Relaxed structures from a DFT study of Y in place of Al at the 180° domain wall on (21-30) in wurtzite AlN

They can include metastable forms and reference structures, such as a clean host or a free molecule. Learned potentials proposed many of the starting structures, and made any amorphous part.

The defect with the wall at one place (Al107N108Y), relaxed in r2SCAN+rVV10:
216
Lattice="9.6921 0 0 0 8.5401 0 0 3.0522 28.6031" pbc="T T T"
N 2.538 0.247 0.4
N 7.382 0.249 0.405
Al 4.47 0.258 0.406
Al 9.314 0.258 0.414
N 4.959 2.067 0.749
N 0.115 2.067 0.752
Al 2.047 2.053 0.753
Al 6.89 2.055 0.754
N 2.536 5.745 1.455
Al 4.47 5.748 1.463
N 7.381 5.746 1.457
Al 9.315 5.749 1.466
N 0.128 7.568 1.798
Al 2.027 7.563 1.786
N 4.973 7.568 1.794
Al 6.872 7.564 1.787
N 2.549 2.692 2.494
Al 4.45 2.69 2.49
N 7.395 2.692 2.495
Al 9.296 2.691 2.491
N 0.126 4.515 2.846
Al 2.029 4.52 2.838
N 4.972 4.515 2.844
Al 6.874 4.52 2.839
N 2.547 8.181 3.546
N 7.393 8.181 3.547
Al 4.45 8.182 3.55
Al 9.297 8.182 3.552
N 0.124 1.47 3.898
Al 2.029 1.468 3.898
N 4.97 1.47 3.897
Al 6.875 1.468 3.898
N 2.547 5.129 4.599
Al 4.451 5.128 4.602
N 7.393 5.129 4.599
Al 9.297 5.128 4.602
N 0.124 6.957 4.948
Al 2.03 6.958 4.948
N 4.97 6.957 4.948
Al 6.875 6.958 4.948
N 2.547 2.08 5.654
Al 4.453 2.079 5.654
N 7.393 2.081 5.654
Al 9.299 2.08 5.654
N 0.124 3.908 6.002
Al 2.029 3.909 6
N 4.97 3.908 6.003
Al 6.874 3.909 6
N 2.547 7.568 6.704
Al 4.452 7.57 6.704
N 7.393 7.569 6.704
Al 9.298 7.57 6.702
N 0.123 0.856 7.056
Al 2.028 0.855 7.052
N 4.97 0.856 7.057
Al 6.874 0.855 7.052
N 2.549 4.522 7.757
Al 4.451 4.518 7.763
N 7.395 4.523 7.757
Al 9.298 4.518 7.762
N 0.126 6.346 8.102
Al 2.028 6.347 8.111
N 4.971 6.346 8.106
Al 6.872 6.348 8.11
N 2.551 1.468 8.809
Al 4.45 1.474 8.818
N 7.396 1.469 8.81
Al 9.296 1.474 8.816
N 0.114 3.291 9.143
Al 2.048 3.288 9.137
N 4.958 3.292 9.147
Al 6.892 3.289 9.138
N 2.538 6.971 9.85
Al 4.47 6.984 9.847
N 7.381 6.974 9.847
Al 9.313 6.985 9.84
N 0.116 8.789 10.201
Al 2.047 8.778 10.197
N 4.959 8.79 10.206
Al 6.89 8.78 10.197
Al 0.213 3.92 10.968
N 2.146 3.908 10.967
Al 5.059 3.92 10.975
N 6.99 3.91 10.967
Al 2.639 5.715 11.318
N 4.569 5.728 11.316
Al 7.482 5.717 11.314
N 9.415 5.729 11.298
Al 0.212 9.409 12.03
N 2.147 9.407 12.027
Al 5.058 9.41 12.036
N 6.992 9.408 12.026
Al 2.655 2.685 12.355
N 4.556 2.692 12.366
Al 7.501 2.685 12.353
N 9.4 2.689 12.353
Al 0.237 6.354 13.028
N 2.138 6.354 13.058
Al 5.075 6.353 13.055
N 6.974 6.356 13.051
Al 2.655 8.181 13.412
N 4.556 8.177 13.419
Al 7.498 8.178 13.407
N 9.402 8.169 13.406
Al 0.227 3.301 14.108
N 2.133 3.302 14.119
Al 5.079 3.305 14.125
N 6.985 3.304 14.12
N 9.407 5.142 14.41
Al 2.654 5.129 14.466
N 4.555 5.133 14.466
Al 7.501 5.138 14.452
Al 0.233 8.773 15.164
N 2.136 8.785 15.177
Al 5.074 8.789 15.179
N 6.979 8.784 15.17
N 9.406 2.044 15.487
Al 2.654 2.078 15.522
N 4.556 2.078 15.525
Al 7.499 2.068 15.517
Al 0.232 5.739 16.156
N 2.147 5.74 16.234
Al 5.072 5.76 16.217
N 6.962 5.768 16.199
Al 2.645 7.576 16.596
N 4.549 7.58 16.595
Al 7.5 7.579 16.587
N 9.412 7.572 16.6
Al 0.235 2.679 17.22
N 2.15 2.698 17.289
Al 5.07 2.674 17.29
N 6.96 2.662 17.278
N 9.323 4.445 17.367
Al 2.712 4.523 17.64
N 4.62 4.524 17.639
Al 7.446 4.497 17.551
Al 5.074 8.202 18.348
N 6.968 8.21 18.337
N 2.142 8.188 18.368
Al 0.229 8.262 18.366
Al 2.646 10.025 18.72
N 4.548 10.022 18.72
Al 7.503 10.03 18.709
N 9.415 10.09 18.707
Y 0.065 5.125 19.418
N 2.312 5.13 19.425
Al 5.104 5.132 19.426
N 7.083 5.129 19.424
Al 2.71 6.977 19.784
N 4.62 6.982 19.785
Al 7.448 7.061 19.802
N 9.329 7.248 19.838
Al 0.227 10.573 20.547
N 2.143 10.62 20.497
Al 5.076 10.596 20.491
N 6.97 10.576 20.49
Al 7.449 3.848 20.925
Al 2.71 3.903 20.855
N 4.621 3.902 20.858
N 9.325 3.734 21.071
N 2.15 7.567 21.55
Al 0.235 7.613 21.59
Al 5.071 7.575 21.576
N 6.962 7.575 21.59
Al 2.655 9.402 21.917
N 4.554 9.403 21.918
Al 7.504 9.394 21.931
N 9.408 9.393 21.974
N 2.148 4.508 22.616
Al 5.072 4.521 22.64
Al 0.232 4.476 22.687
N 6.963 4.52 22.657
Al 2.648 6.345 22.969
N 4.55 6.348 22.973
Al 7.501 6.345 22.976
N 9.412 6.334 22.967
Al 0.23 10.015 23.709
N 2.138 10.009 23.682
Al 5.075 10.011 23.681
N 6.98 10.014 23.685
Al 2.658 3.295 24.036
N 4.556 3.297 24.038
Al 7.502 3.298 24.053
N 9.406 3.291 24.098
Al 0.229 6.956 24.736
N 2.134 6.955 24.73
Al 5.077 6.958 24.731
N 6.984 6.956 24.735
Al 2.656 8.783 25.082
N 4.56 8.785 25.085
Al 7.501 8.785 25.086
N 9.405 8.781 25.099
Al 0.236 3.907 25.827
N 2.138 3.912 25.796
Al 5.075 3.907 25.8
N 6.975 3.912 25.803
Al 2.656 5.738 26.144
N 4.557 5.738 26.138
Al 7.501 5.737 26.148
N 9.403 5.737 26.147
N 2.133 9.396 26.841
Al 5.079 9.403 26.849
N 6.979 9.398 26.844
Al 0.233 9.401 26.858
Al 2.638 11.217 27.175
N 4.57 11.22 27.183
Al 7.482 11.218 27.18
N 9.418 11.218 27.199
Al 0.214 6.375 27.887
N 2.146 6.361 27.885
Al 5.059 6.374 27.882
N 6.991 6.362 27.887
Al 2.637 8.168 28.231
N 4.568 8.18 28.236
Al 7.482 8.169 28.233
N 9.414 8.179 28.242

The defect with the wall at one place (Al107N108Y), relaxed in r2SCAN+rVV10:
216
Lattice="9.6921 0 0 0 8.5401 0 0 3.0522 28.6031" pbc="T T T"
N 2.542 0.248 0.365
N 7.387 0.247 0.365
Al 4.473 0.259 0.372
Al 9.319 0.258 0.365
N 0.117 2.067 0.696
Al 2.051 2.056 0.712
N 4.964 2.067 0.713
Al 6.893 2.053 0.715
N 2.54 5.746 1.423
Al 4.474 5.749 1.434
N 7.385 5.745 1.425
Al 9.32 5.748 1.428
N 0.132 7.568 1.75
Al 2.031 7.564 1.751
N 4.977 7.57 1.764
Al 6.877 7.564 1.753
N 2.558 2.694 2.449
Al 9.295 2.693 2.426
Al 4.457 2.691 2.453
N 7.394 2.693 2.456
N 0.13 4.508 2.803
Al 2.034 4.517 2.805
N 4.976 4.516 2.817
Al 6.877 4.519 2.809
N 2.548 8.182 3.518
Al 4.453 8.183 3.523
N 7.399 8.18 3.517
Al 9.305 8.179 3.506
N 0.126 1.481 3.808
Al 2.031 1.477 3.85
N 4.977 1.471 3.864
Al 6.878 1.468 3.864
N 2.554 5.123 4.568
Al 4.458 5.127 4.577
N 7.396 5.123 4.575
Al 9.299 5.112 4.561
N 0.126 6.922 4.885
Al 2.033 6.946 4.915
N 4.977 6.956 4.923
Al 6.879 6.957 4.92
N 2.57 2.106 5.596
Al 4.461 2.098 5.615
N 7.386 2.079 5.632
Al 9.3 2.077 5.554
N 0.12 3.91 5.998
Al 2.032 3.918 5.984
N 4.983 3.919 5.992
Al 6.887 3.914 5.993
Al 9.298 7.557 6.617
N 2.572 7.541 6.676
Al 4.462 7.553 6.688
N 7.383 7.577 6.687
N 0.209 0.783 6.765
Al 2.086 0.835 6.949
N 4.913 0.863 7.037
Al 6.82 0.862 7.038
N 2.564 4.549 7.734
Al 4.458 4.54 7.746
N 7.39 4.526 7.766
Al 9.303 4.601 7.763
N 0.118 6.428 8.104
Al 2.029 6.369 8.107
N 4.985 6.36 8.117
Al 6.886 6.364 8.118
N 2.449 1.468 8.821
Al 4.429 1.47 8.823
N 7.221 1.468 8.822
Y 9.467 1.464 8.816
N 4.912 3.32 9.182
Al 6.823 3.315 9.181
Al 2.084 3.399 9.199
N 0.204 3.587 9.236
N 2.562 6.915 9.888
Al 4.456 6.935 9.888
Al 9.305 6.912 9.944
N 7.389 6.959 9.895
Al 2.083 8.726 10.322
N 4.911 8.781 10.255
Al 6.822 8.782 10.252
N 0.207 8.613 10.469
N 7.382 3.905 10.947
N 2.57 3.914 10.987
Al 4.461 3.914 10.973
Al 9.297 3.952 10.987
Al 2.028 5.732 11.328
N 4.979 5.742 11.315
Al 6.877 5.741 11.314
N 0.124 5.732 11.371
Al 4.46 9.399 12.037
N 7.384 9.387 12.013
N 2.569 9.399 12.054
Al 9.3 9.355 12.084
N 0.12 2.673 12.364
Al 2.031 2.683 12.373
N 4.982 2.687 12.37
Al 6.884 2.684 12.366
Al 4.458 6.349 13.078
N 7.394 6.347 13.079
N 2.552 6.352 13.082
Al 9.302 6.354 13.106
Al 2.03 8.177 13.45
N 4.976 8.175 13.435
Al 6.875 8.174 13.433
N 0.126 8.17 13.495
N 2.548 3.295 14.132
Al 4.455 3.297 14.128
N 7.399 3.294 14.127
Al 9.303 3.294 14.133
N 0.127 5.12 14.496
Al 2.031 5.123 14.483
N 4.972 5.124 14.482
Al 6.876 5.121 14.479
N 2.557 8.791 15.2
Al 4.457 8.786 15.197
N 7.394 8.791 15.193
Al 9.296 8.786 15.224
N 0.129 2.075 15.544
Al 2.031 2.076 15.545
N 4.975 2.076 15.535
Al 6.876 2.077 15.541
N 2.554 5.737 16.241
Al 4.453 5.741 16.247
N 7.399 5.735 16.238
Al 9.299 5.74 16.255
N 0.114 7.556 16.596
Al 2.05 7.557 16.577
N 4.962 7.558 16.58
Al 6.894 7.555 16.572
N 2.541 2.7 17.285
Al 4.473 2.712 17.279
N 7.386 2.699 17.282
Al 9.318 2.714 17.284
N 0.118 4.518 17.64
Al 2.05 4.507 17.63
N 4.964 4.519 17.634
Al 6.895 4.507 17.628
Al 0.218 8.189 18.415
N 2.15 8.18 18.405
Al 5.062 8.189 18.407
N 6.994 8.178 18.401
N 4.573 9.998 18.75
Al 2.642 9.986 18.755
Al 7.485 9.984 18.753
N 9.417 9.998 18.752
Al 0.217 5.139 19.467
N 2.151 5.137 19.457
Al 5.062 5.139 19.463
N 6.996 5.136 19.455
Al 2.66 6.954 19.788
N 4.559 6.959 19.794
Al 7.505 6.954 19.786
N 9.404 6.959 19.798
Al 0.235 10.622 20.491
N 2.137 10.623 20.495
Al 5.082 10.621 20.49
N 6.983 10.623 20.495
Al 2.658 3.911 20.84
N 4.56 3.906 20.845
Al 7.504 3.91 20.839
N 9.406 3.906 20.846
N 2.14 7.572 21.548
N 6.985 7.572 21.547
Al 0.235 7.573 21.552
Al 5.082 7.573 21.551
Al 2.657 9.399 21.899
N 4.562 9.4 21.897
Al 7.503 9.399 21.898
N 9.408 9.4 21.898
Al 0.235 4.519 22.602
N 2.139 4.52 22.6
Al 5.081 4.519 22.602
N 6.985 4.52 22.599
Al 2.657 6.349 22.948
N 4.562 6.348 22.949
Al 7.502 6.349 22.948
N 9.408 6.347 22.949
Al 0.233 10.011 23.655
N 2.139 10.012 23.655
Al 5.079 10.01 23.655
N 6.985 10.011 23.654
Al 2.658 3.3 24.001
N 4.562 3.299 24.004
Al 7.504 3.3 24
N 9.408 3.299 24.003
Al 0.234 6.96 24.703
N 2.139 6.959 24.704
Al 5.08 6.96 24.704
N 6.985 6.959 24.705
Al 2.658 8.786 25.053
N 4.562 8.787 25.057
Al 7.504 8.786 25.053
N 9.409 8.787 25.056
Al 0.235 3.908 25.762
N 2.137 3.913 25.758
Al 5.081 3.908 25.764
N 6.983 3.913 25.758
Al 2.66 5.739 26.11
N 4.561 5.736 26.107
Al 7.504 5.738 26.111
N 9.406 5.737 26.103
Al 0.236 9.405 26.817
N 2.136 9.4 26.81
Al 5.082 9.404 26.819
N 6.982 9.399 26.81
Al 2.64 11.22 27.139
N 4.574 11.222 27.148
Al 7.484 11.219 27.138
N 9.418 11.222 27.143
Al 0.219 6.376 27.84
N 2.151 6.364 27.848
Al 5.063 6.374 27.848
N 6.994 6.361 27.851
Al 2.642 8.171 28.198
N 4.573 8.181 28.206
Al 7.485 8.168 28.198
N 9.417 8.18 28.202

The defect with the wall at one place (Al107N108Y), relaxed in r2SCAN+rVV10:
216
Lattice="9.6921 0 0 0 8.5401 0 0 3.0522 28.6031" pbc="T T T"
N 2.539 0.248 0.38
N 7.385 0.248 0.381
Al 4.471 0.259 0.386
Al 9.317 0.259 0.387
N 0.116 2.066 0.731
Al 2.048 2.054 0.734
N 4.962 2.066 0.731
Al 6.893 2.054 0.735
N 2.538 5.746 1.436
Al 4.472 5.748 1.444
N 7.383 5.746 1.436
Al 9.317 5.749 1.443
N 0.129 7.569 1.773
Al 2.029 7.563 1.765
N 4.975 7.569 1.774
Al 6.875 7.564 1.766
N 2.551 2.692 2.475
Al 4.453 2.69 2.471
N 7.397 2.692 2.476
Al 9.299 2.69 2.47
N 0.129 4.515 2.821
Al 2.031 4.52 2.817
N 4.975 4.515 2.824
Al 6.876 4.52 2.818
N 2.55 8.181 3.527
Al 4.454 8.182 3.531
N 7.395 8.181 3.528
Al 9.299 8.182 3.53
N 0.127 1.468 3.875
Al 2.032 1.467 3.878
N 4.973 1.469 3.878
Al 6.878 1.467 3.879
N 2.551 5.13 4.576
Al 4.455 5.128 4.581
N 7.396 5.13 4.577
Al 9.3 5.129 4.575
N 0.127 6.957 4.928
Al 2.033 6.957 4.929
N 4.973 6.957 4.931
Al 6.879 6.958 4.93
N 2.551 2.079 5.634
Al 4.457 2.078 5.636
N 7.396 2.08 5.636
Al 9.302 2.078 5.632
N 0.128 3.908 5.968
Al 2.032 3.909 5.975
N 4.974 3.907 5.98
Al 6.877 3.909 5.976
N 2.55 7.567 6.688
Al 4.456 7.569 6.689
N 7.396 7.567 6.69
Al 9.301 7.568 6.685
N 0.124 0.855 7.034
Al 2.028 0.853 7.032
N 4.977 0.856 7.04
Al 6.881 0.856 7.039
N 2.559 4.525 7.729
Al 4.456 4.519 7.738
N 7.396 4.521 7.733
Al 9.301 4.516 7.721
N 0.128 6.337 8.083
Al 2.03 6.343 8.092
N 4.976 6.344 8.095
Al 6.877 6.346 8.097
N 2.557 1.464 8.787
Al 4.453 1.47 8.798
N 7.398 1.471 8.806
Al 9.303 1.474 8.801
N 0.139 3.299 9.078
Al 2.069 3.288 9.108
N 4.948 3.292 9.127
Al 6.882 3.296 9.116
N 2.537 6.957 9.838
Al 4.463 6.974 9.839
N 7.388 6.968 9.839
Al 9.321 6.97 9.826
N 0.141 8.758 10.155
Al 2.068 8.77 10.173
N 4.947 8.783 10.191
Al 6.88 8.769 10.186
Al 0.213 3.921 10.887
N 6.961 3.942 10.934
N 2.157 3.905 10.956
Al 5.048 3.939 10.954
Al 2.625 5.72 11.327
N 4.555 5.739 11.327
Al 7.483 5.728 11.324
N 9.421 5.731 11.33
Al 0.215 9.395 11.956
N 2.162 9.411 12.014
Al 5.044 9.392 12.031
N 6.958 9.38 12.019
N 9.313 2.614 12.076
Al 2.709 2.687 12.347
Al 7.446 2.662 12.261
N 4.61 2.695 12.359
Al 0.228 6.432 13.079
N 2.136 6.358 13.085
Al 5.073 6.372 13.063
N 6.964 6.384 13.056
Al 2.643 8.196 13.432
N 4.541 8.187 13.44
Al 7.5 8.203 13.425
N 9.409 8.258 13.423
Y 0.061 3.298 14.132
N 2.307 3.3 14.138
Al 5.102 3.304 14.145
N 7.081 3.301 14.14
Al 2.707 5.145 14.5
N 4.617 5.153 14.502
Al 7.445 5.231 14.521
N 9.325 5.42 14.555
N 6.967 8.746 15.208
N 2.139 8.789 15.212
Al 5.073 8.766 15.21
Al 0.225 8.744 15.265
Al 7.445 2.019 15.64
Al 2.706 2.074 15.569
N 4.617 2.072 15.573
N 9.323 1.907 15.785
N 2.147 5.737 16.266
Al 5.068 5.746 16.293
N 6.959 5.746 16.307
Al 0.233 5.784 16.306
Al 2.652 7.573 16.633
N 4.551 7.573 16.634
Al 7.501 7.564 16.648
N 9.406 7.564 16.689
N 2.146 2.679 17.332
Al 0.23 2.647 17.402
Al 5.07 2.691 17.356
N 6.961 2.691 17.373
Al 2.646 4.516 17.685
N 4.548 4.519 17.69
Al 7.499 4.515 17.692
N 9.41 4.505 17.683
Al 0.229 8.185 18.424
N 2.136 8.179 18.398
Al 5.073 8.181 18.396
N 6.978 8.184 18.401
Al 2.655 10.005 18.754
N 4.554 10.006 18.754
Al 7.498 10.008 18.771
N 9.404 10.001 18.812
N 2.132 5.127 19.446
Al 5.075 5.128 19.448
Al 0.227 5.126 19.453
N 6.982 5.128 19.451
Al 2.652 6.956 19.802
N 4.558 6.957 19.8
Al 7.497 6.958 19.805
N 9.403 6.952 19.814
Al 0.233 10.619 20.538
N 2.139 10.62 20.514
Al 5.072 10.619 20.512
N 6.975 10.62 20.521
Al 2.653 3.91 20.856
N 4.558 3.91 20.855
Al 7.497 3.909 20.86
N 9.404 3.909 20.863
Al 0.229 7.567 21.567
N 2.135 7.569 21.56
Al 5.075 7.568 21.56
N 6.981 7.57 21.562
Al 2.654 9.397 21.915
N 4.558 9.396 21.915
Al 7.498 9.398 21.919
N 9.404 9.394 21.929
Al 0.23 4.521 22.618
N 2.135 4.521 22.614
Al 5.075 4.519 22.614
N 6.981 4.521 22.616
Al 2.654 6.348 22.965
N 4.558 6.348 22.964
Al 7.499 6.348 22.967
N 9.404 6.347 22.97
Al 0.23 10.008 23.679
N 2.136 10.01 23.672
Al 5.075 10.009 23.672
N 6.98 10.01 23.674
Al 2.654 3.299 24.016
N 4.559 3.299 24.018
Al 7.5 3.299 24.017
N 9.405 3.299 24.021
Al 0.231 6.96 24.723
N 2.136 6.958 24.722
Al 5.077 6.96 24.72
N 6.982 6.958 24.723
Al 2.656 8.785 25.07
N 4.559 8.786 25.074
Al 7.501 8.785 25.071
N 9.405 8.786 25.078
Al 0.232 3.908 25.78
N 2.134 3.913 25.773
Al 5.077 3.908 25.779
N 6.98 3.913 25.774
Al 2.656 5.737 26.128
N 4.557 5.735 26.124
Al 7.502 5.737 26.129
N 9.403 5.735 26.125
Al 0.234 9.404 26.836
N 2.133 9.399 26.827
Al 5.08 9.404 26.834
N 6.979 9.399 26.827
Al 2.637 11.22 27.154
N 4.571 11.222 27.162
Al 7.483 11.22 27.155
N 9.417 11.222 27.163
Al 0.215 6.373 27.865
N 2.147 6.361 27.868
Al 5.061 6.373 27.865
N 6.993 6.361 27.869
Al 2.638 8.168 28.213
N 4.57 8.179 28.219
Al 7.483 8.168 28.213
N 9.415 8.179 28.219

The defect with the wall at one place (Al107N108Y), relaxed in r2SCAN+rVV10:
216
Lattice="9.6921 0 0 0 8.5401 0 0 3.0522 28.6031" pbc="T T T"
N 2.538 0.248 0.38
N 7.383 0.248 0.38
Al 4.469 0.259 0.386
Al 9.315 0.259 0.387
N 0.114 2.067 0.731
Al 2.046 2.054 0.734
N 4.96 2.067 0.731
Al 6.891 2.054 0.734
N 2.536 5.746 1.436
Al 4.47 5.749 1.444
N 7.381 5.746 1.435
Al 9.316 5.749 1.443
N 0.127 7.569 1.773
Al 2.027 7.564 1.766
N 4.973 7.569 1.774
Al 6.873 7.564 1.765
N 2.549 2.692 2.475
Al 4.45 2.69 2.47
N 7.395 2.693 2.475
Al 9.296 2.691 2.469
N 0.127 4.516 2.821
Al 2.029 4.52 2.819
N 4.972 4.516 2.824
Al 6.874 4.521 2.817
N 2.547 8.181 3.527
Al 4.45 8.182 3.531
N 7.392 8.181 3.526
Al 9.297 8.182 3.53
N 0.124 1.469 3.875
Al 2.029 1.468 3.878
N 4.97 1.469 3.877
Al 6.875 1.468 3.878
N 2.547 5.13 4.579
Al 4.45 5.13 4.58
N 7.392 5.131 4.575
Al 9.297 5.13 4.575
N 0.123 6.957 4.929
Al 2.03 6.958 4.93
N 4.969 6.958 4.932
Al 6.875 6.959 4.929
N 2.547 2.079 5.634
Al 4.452 2.078 5.633
N 7.392 2.08 5.633
Al 9.298 2.078 5.63
N 0.125 3.907 5.968
Al 2.03 3.908 5.981
N 4.968 3.908 5.979
Al 6.872 3.91 5.974
N 2.546 7.569 6.691
Al 4.452 7.569 6.691
N 7.393 7.571 6.688
Al 9.299 7.569 6.688
N 0.121 0.858 7.034
Al 2.025 0.859 7.035
N 4.972 0.858 7.038
Al 6.877 0.859 7.037
N 2.547 4.518 7.739
Al 4.448 4.522 7.733
N 7.391 4.521 7.725
Al 9.298 4.52 7.713
N 0.122 6.339 8.086
Al 2.026 6.34 8.09
N 4.97 6.346 8.095
Al 6.874 6.346 8.086
N 2.548 1.472 8.792
Al 4.447 1.469 8.795
N 7.396 1.474 8.801
Al 9.303 1.465 8.8
N 0.129 3.306 9.103
N 4.964 3.297 9.132
Al 6.859 3.304 9.123
Al 2.033 3.299 9.155
N 7.397 6.963 9.844
N 2.548 6.94 9.854
Al 4.442 6.959 9.857
Al 9.302 6.951 9.85
N 0.141 8.749 10.154
Al 2.071 8.768 10.171
N 4.942 8.781 10.185
Al 6.878 8.774 10.176
Al 9.264 3.939 10.811
N 2.568 3.911 10.905
Al 4.505 3.946 10.884
N 7.327 3.958 10.857
Al 6.877 5.758 11.244
N 0.11 5.733 11.267
Al 2.049 5.714 11.259
N 4.949 5.76 11.261
Al 0.222 9.392 11.954
N 2.169 9.402 12.013
Al 5.05 9.389 12.026
N 6.96 9.368 12.012
N 9.325 2.594 12.098
Al 7.415 2.648 12.283
Al 2.716 2.661 12.373
N 4.653 2.688 12.366
Al 0.215 6.439 13.102
N 2.155 6.357 13.096
Al 5.056 6.382 13.092
N 6.976 6.39 13.072
Al 2.648 8.186 13.431
N 4.542 8.193 13.443
Al 7.506 8.196 13.422
N 9.414 8.258 13.425
Y 0.069 3.297 14.124
N 2.314 3.295 14.138
Al 5.111 3.304 14.143
N 7.083 3.304 14.142
Al 2.71 5.144 14.495
N 4.617 5.149 14.504
Al 7.451 5.233 14.515
N 9.329 5.415 14.558
N 6.972 8.749 15.208
N 2.143 8.788 15.213
Al 5.079 8.769 15.212
Al 0.229 8.746 15.267
Al 7.452 2.019 15.642
Al 2.71 2.071 15.573
N 4.621 2.074 15.575
N 9.329 1.908 15.784
N 2.151 5.734 16.265
Al 5.072 5.745 16.296
N 6.963 5.745 16.306
Al 0.238 5.782 16.308
Al 2.655 7.571 16.632
N 4.554 7.573 16.634
Al 7.504 7.564 16.646
N 9.409 7.562 16.689
N 2.149 2.678 17.333
Al 0.234 2.647 17.402
Al 5.074 2.691 17.357
N 6.965 2.691 17.374
Al 2.649 4.515 17.685
N 4.551 4.519 17.691
Al 7.502 4.516 17.692
N 9.413 4.505 17.684
Al 0.232 8.184 18.424
N 2.139 8.178 18.397
Al 5.076 8.181 18.396
N 6.981 8.183 18.4
Al 2.657 10.004 18.755
N 4.557 10.006 18.755
Al 7.502 10.008 18.771
N 9.407 10 18.812
N 2.134 5.127 19.446
Al 5.078 5.128 19.449
Al 0.229 5.125 19.453
N 6.985 5.128 19.452
Al 2.655 6.955 19.802
N 4.56 6.956 19.8
Al 7.5 6.957 19.805
N 9.405 6.952 19.814
Al 0.235 10.618 20.538
N 2.141 10.62 20.514
Al 5.074 10.619 20.513
N 6.977 10.62 20.521
Al 2.655 3.91 20.856
N 4.559 3.91 20.855
Al 7.499 3.908 20.86
N 9.405 3.909 20.864
Al 0.231 7.567 21.568
N 2.137 7.568 21.56
Al 5.077 7.568 21.56
N 6.982 7.569 21.562
Al 2.656 9.396 21.916
N 4.559 9.396 21.915
Al 7.499 9.397 21.919
N 9.405 9.394 21.929
Al 0.231 4.52 22.618
N 2.137 4.52 22.614
Al 5.077 4.519 22.614
N 6.982 4.521 22.616
Al 2.655 6.348 22.965
N 4.559 6.347 22.964
Al 7.5 6.348 22.967
N 9.405 6.347 22.97
Al 0.231 10.008 23.679
N 2.137 10.01 23.672
Al 5.076 10.009 23.672
N 6.981 10.01 23.674
Al 2.655 3.299 24.016
N 4.559 3.299 24.018
Al 7.501 3.299 24.018
N 9.405 3.298 24.021
Al 0.231 6.959 24.723
N 2.136 6.958 24.722
Al 5.077 6.96 24.72
N 6.982 6.958 24.723
Al 2.656 8.785 25.07
N 4.559 8.786 25.074
Al 7.501 8.785 25.071
N 9.405 8.786 25.078
Al 0.232 3.908 25.78
N 2.134 3.913 25.773
Al 5.077 3.908 25.779
N 6.979 3.913 25.774
Al 2.656 5.737 26.128
N 4.557 5.735 26.123
Al 7.502 5.737 26.129
N 9.403 5.735 26.125
Al 0.233 9.404 26.836
N 2.133 9.399 26.827
Al 5.079 9.404 26.834
N 6.978 9.399 26.827
Al 2.636 11.22 27.155
N 4.57 11.222 27.162
Al 7.482 11.22 27.155
N 9.416 11.222 27.163
Al 0.214 6.373 27.865
N 2.146 6.361 27.868
Al 5.06 6.373 27.864
N 6.991 6.361 27.868
Al 2.637 8.168 28.213
N 4.568 8.18 28.219
Al 7.482 8.168 28.213
N 9.414 8.179 28.219
